Relaxed point defects in YGd3O6 (Ia-3)

Each is one defect in a periodic cell, named by the atoms that it adds and removes. Nearby atoms may have rearranged, and its site needn't be the most stable one. Unless it was free, the lattice is the bulk crystal's, which may come from another functional.

One O vacancy (Gd24O47Y8), relaxed in r2SCAN:
79
Lattice="0 0 -10.7531 0 10.7531 0 10.7531 10.7531 -10.7531" pbc="T T T"
Gd 10.75 18.822 -21.161
O 9.568 12.394 -20.194
O 9.443 17.321 -19.872
Gd 10.412 10.754 -18.814
Y 8.052 13.431 -18.8
Y 8.069 18.807 -18.814
O 9.445 14.936 -17.767
O 9.565 19.872 -17.43
O 9.133 12.056 -17.313
O 7.011 17.433 -17.314
Gd 8.054 10.417 -16.132
Gd 8.075 15.791 -16.127
Gd 5.413 13.456 -15.767
Gd 10.75 18.818 -15.781
O 7.036 12.07 -14.91
O 9.121 17.441 -14.936
O 4.187 7.016 -14.825
O 6.568 9.12 -14.825
O 9.573 14.496 -14.821
O 9.449 9.57 -14.49
O 4.079 11.949 -14.531
O 6.691 14.943 -14.483
Gd 5.032 5.377 -13.44
Y 2.693 8.063 -13.438
Y 8.065 8.07 -13.441
Gd 5.725 10.761 -13.443
Y 8.071 13.447 -13.429
Gd 10.409 16.135 -13.438
O 4.073 9.571 -12.392
O 9.457 11.949 -12.386
O 6.683 17.321 -12.388
O 4.186 14.488 -12.056
O 9.56 17.771 -12.054
O 6.566 12.397 -12.05
O 3.742 6.684 -11.949
O 7.017 9.453 -11.946
O 1.648 12.061 -11.936
O 9.12 14.831 -11.934
Gd 5.382 8.064 -11.102
Gd 10.75 13.444 -11.102
Gd 2.682 5.046 -10.77
Gd 8.072 11.098 -10.755
Gd 2.689 10.408 -10.744
Gd 8.059 16.473 -10.747
Gd 5.37 13.44 -10.393
O 1.63 6.685 -9.564
O 9.119 9.453 -9.556
O 1.178 3.756 -9.457
O 4.167 9.09 -9.463
O 3.747 12.052 -9.502
O 7.005 14.819 -9.548
O 6.561 7.008 -9.444
O 4.052 4.205 -9.14
O 1.3 9.568 -9.115
O 6.691 11.928 -9.13
Y 2.644 2.727 -8.106
Gd 0.332 5.389 -8.063
Y 2.681 8.067 -8.064
Gd 5.098 10.696 -8.108
Gd 5.709 16.12 -8.051
O 4.068 6.576 -7.011
O 6.694 9.535 -7.023
O 1.349 11.948 -7.014
O 1.185 7.018 -6.678
O 6.583 14.512 -6.651
O 1.613 4.087 -6.579
O 3.741 9.467 -6.582
Gd 0.006 2.691 -5.717
Gd 5.375 8.068 -5.72
Gd 2.693 5.712 -5.381
Gd 2.675 11.066 -5.361
O 3.754 4.076 -4.176
O 1.64 9.447 -4.181
O 1.189 1.627 -4.068
O 1.309 6.567 -3.738
Gd 0.344 10.754 -2.68
Y 2.695 13.441 -2.695
O 1.305 4.182 -1.648
O 1.195 9.119 -1.299
